Relaxed structures: F-43m GaSb(110) on R3m GeTe(11-20)

3 cells of GaSb(110) on 3 of GeTe(11-20), with [1-1-2] along [1-102]; the film is strained by +1.6% and −3.3% in the plane and +0.2% along its normal. The learned potential PET-MAD placed the film on the substrate, for up to three pairs of terminations. DFT then relaxed up to 6 Å on each side of the interface, with the rest of the substrate held and the rest of the film rigid, and the same atoms of each slab alone.

The interface (33 Ga, 33 Ge, 33 Sb and 33 Te atoms), relaxed in r2SCAN+rVV10:
132
Lattice="4.6005 6.0019 0 -8.358 6.0019 0 0 0 60.48" pbc="T T F"
Te -0.215 2.761 7.644
Te -4.253 8.762 7.644
Te 0.066 8.762 7.644
Ge -4.338 6.07 7.914
Ge -0.019 6.07 7.914
Ge 4.301 6.07 7.914
Ge -2.24 2.937 9.525
Ge 2.08 2.937 9.525
Ge -1.959 8.939 9.525
Te -6.555 5.783 9.718
Te -2.236 5.783 9.718
Te 2.084 5.783 9.718
Te -0.178 2.795 11.911
Te -4.216 8.796 11.911
Te 0.103 8.796 11.911
Ge -0.087 0.078 11.99
Ge -4.125 6.08 11.99
Ge 0.194 6.08 11.99
Ge -2.038 2.988 13.974
Ge 2.281 2.988 13.974
Te -6.506 5.795 13.974
Te -2.186 5.795 13.974
Te 2.133 5.795 13.974
Ge -1.757 8.99 13.974
Te -0.167 2.794 16.063
Ge -4.057 5.989 16.063
Ge 0.262 5.989 16.063
Ge 4.582 5.989 16.063
Te -4.206 8.796 16.063
Te 0.114 8.796 16.063
Ge -2.038 2.988 18.151
Ge 2.281 2.988 18.151
Te -6.506 5.795 18.151
Te -2.186 5.795 18.151
Te 2.133 5.795 18.151
Ge -1.757 8.99 18.151
Te -0.167 2.794 20.239
Ge -4.057 5.989 20.239
Ge 0.262 5.989 20.239
Ge 4.582 5.989 20.239
Te -4.206 8.796 20.239
Te 0.114 8.796 20.239
Ge -2.038 2.988 22.328
Ge 2.281 2.988 22.328
Te -6.506 5.795 22.328
Te -2.186 5.795 22.328
Te 2.133 5.795 22.328
Ge -1.757 8.99 22.328
Te -0.133 2.806 24.365
Ge 0.252 5.948 24.388
Ge -4.08 6.036 24.425
Ge 4.587 5.983 24.439
Te -4.225 8.796 24.451
Te 0.095 8.794 24.454
Ge -2.142 3.09 26.411
Te 2.165 5.735 26.395
Ge 2.159 2.875 26.61
Te -6.559 5.781 26.609
Te -2.187 5.876 26.568
Ge -1.727 8.999 26.551
Ge 0.359 6.109 28.396
Te 0.376 8.88 28.443
Te -0.236 2.678 28.47
Ge 4.359 5.849 28.544
Te -4.515 8.648 28.904
Ge -3.503 6.102 29.024
Sb -6.97 5.377 30.759
Ga 1.055 5.851 30.764
Sb -1.508 6.876 30.909
Ga -0.691 9.372 30.886
Ga -5.964 7.795 31.034
Sb 0.272 3.327 31.179
Sb -3.663 4.025 32.965
Ga -3.74 10.775 32.99
Ga -1.46 2.624 33.078
Sb 2.376 6.133 33.051
Ga -2.724 6.48 33.16
Sb -4.602 8.268 33.188
Sb 0.022 3.172 35.209
Ga -4.964 3.597 35.219
Sb -7.026 5.203 35.229
Ga 0.941 5.642 35.219
Sb -1.216 7.098 35.229
Ga -6.184 7.699 35.224
Ga -1.384 2.643 37.382
Sb -3.509 4.157 37.382
Sb 2.344 6.158 37.382
Ga -2.636 6.645 37.382
Sb -4.761 8.159 37.382
Ga -3.889 10.646 37.382
Sb 0.044 3.157 39.547
Ga -4.937 3.644 39.547
Sb -7.061 5.158 39.547
Ga 0.916 5.644 39.547
Sb -1.208 7.159 39.547
Ga -6.189 7.645 39.547
Ga -1.384 2.643 41.712
Sb -3.509 4.157 41.712
Sb 2.344 6.158 41.712
Ga -2.636 6.645 41.712
Sb -4.761 8.159 41.712
Ga -3.889 10.646 41.712
Sb 0.044 3.157 43.878
Ga -4.937 3.644 43.877
Sb -7.061 5.158 43.878
Ga 0.916 5.644 43.877
Sb -1.208 7.159 43.878
Ga -6.189 7.645 43.877
Ga -1.384 2.643 46.042
Sb -3.509 4.157 46.043
Sb 2.344 6.158 46.043
Ga -2.636 6.645 46.042
Sb -4.761 8.159 46.043
Ga -3.889 10.646 46.042
Sb 0.017 3.151 48.228
Ga -4.952 3.64 48.189
Sb -7.088 5.152 48.228
Ga 0.901 5.64 48.189
Sb -1.235 7.153 48.228
Ga -6.205 7.641 48.189
Sb -3.498 4.165 50.332
Sb 2.355 6.165 50.332
Sb -4.751 8.166 50.332
Ga -1.359 2.652 50.468
Ga -2.612 6.654 50.468
Ga -3.864 10.655 50.468
Ga 0.465 5.519 52.012
Ga -6.64 7.52 52.012
Ga -0.787 9.52 52.012
Sb -0.164 3.118 52.809
Sb -1.417 7.119 52.809
Sb -2.669 11.12 52.809

The strained slab of F-43m GaSb(110) alone (33 Ga and 33 Sb atoms), relaxed in r2SCAN+rVV10:
66
Lattice="4.6005 6.0019 0 -8.358 6.0019 0 0 0 35.84" pbc="T T F"
Sb -0.203 3.132 6.835
Sb -1.457 7.133 6.835
Sb -2.709 11.135 6.835
Ga 0.43 5.536 7.62
Ga -6.675 7.536 7.62
Ga -0.822 9.537 7.62
Ga -1.396 2.679 9.179
Ga -2.649 6.68 9.18
Ga -3.901 10.681 9.179
Sb -3.533 4.19 9.302
Sb 2.32 6.191 9.301
Sb -4.786 8.192 9.302
Sb -0.023 3.175 11.405
Ga -4.995 3.665 11.449
Sb -7.128 5.176 11.405
Ga 0.858 5.666 11.449
Sb -1.275 7.176 11.405
Ga -6.248 7.666 11.449
Ga -1.433 2.673 13.591
Sb -3.558 4.187 13.592
Sb 2.295 6.188 13.592
Ga -2.685 6.674 13.591
Sb -4.81 8.188 13.592
Ga -3.938 10.675 13.591
Sb -0.005 3.187 15.757
Ga -4.986 3.673 15.756
Sb -7.11 5.187 15.757
Ga 0.868 5.674 15.756
Sb -1.257 7.188 15.757
Ga -6.238 7.674 15.756
Ga -1.433 2.673 17.921
Sb -3.558 4.187 17.922
Sb 2.295 6.188 17.922
Ga -2.685 6.674 17.921
Sb -4.81 8.188 17.922
Ga -3.938 10.675 17.921
Sb -0.005 3.187 20.087
Ga -4.986 3.673 20.086
Sb -7.11 5.187 20.087
Ga 0.868 5.674 20.086
Sb -1.257 7.188 20.087
Ga -6.238 7.674 20.086
Ga -1.433 2.673 22.252
Sb -3.558 4.187 22.252
Sb 2.295 6.188 22.252
Ga -2.685 6.674 22.252
Sb -4.81 8.188 22.252
Ga -3.938 10.675 22.252
Sb -0.031 3.181 24.437
Ga -5.001 3.669 24.398
Sb -7.137 5.181 24.437
Ga 0.852 5.67 24.398
Sb -1.284 7.182 24.437
Ga -6.254 7.671 24.398
Sb -3.547 4.194 26.542
Sb 2.306 6.195 26.542
Sb -4.8 8.196 26.542
Ga -1.408 2.682 26.677
Ga -2.661 6.683 26.677
Ga -3.913 10.684 26.677
Ga 0.416 5.549 28.221
Ga -6.689 7.549 28.221
Ga -0.836 9.55 28.221
Sb -0.213 3.147 29.018
Sb -1.466 7.149 29.018
Sb -2.718 11.15 29.018
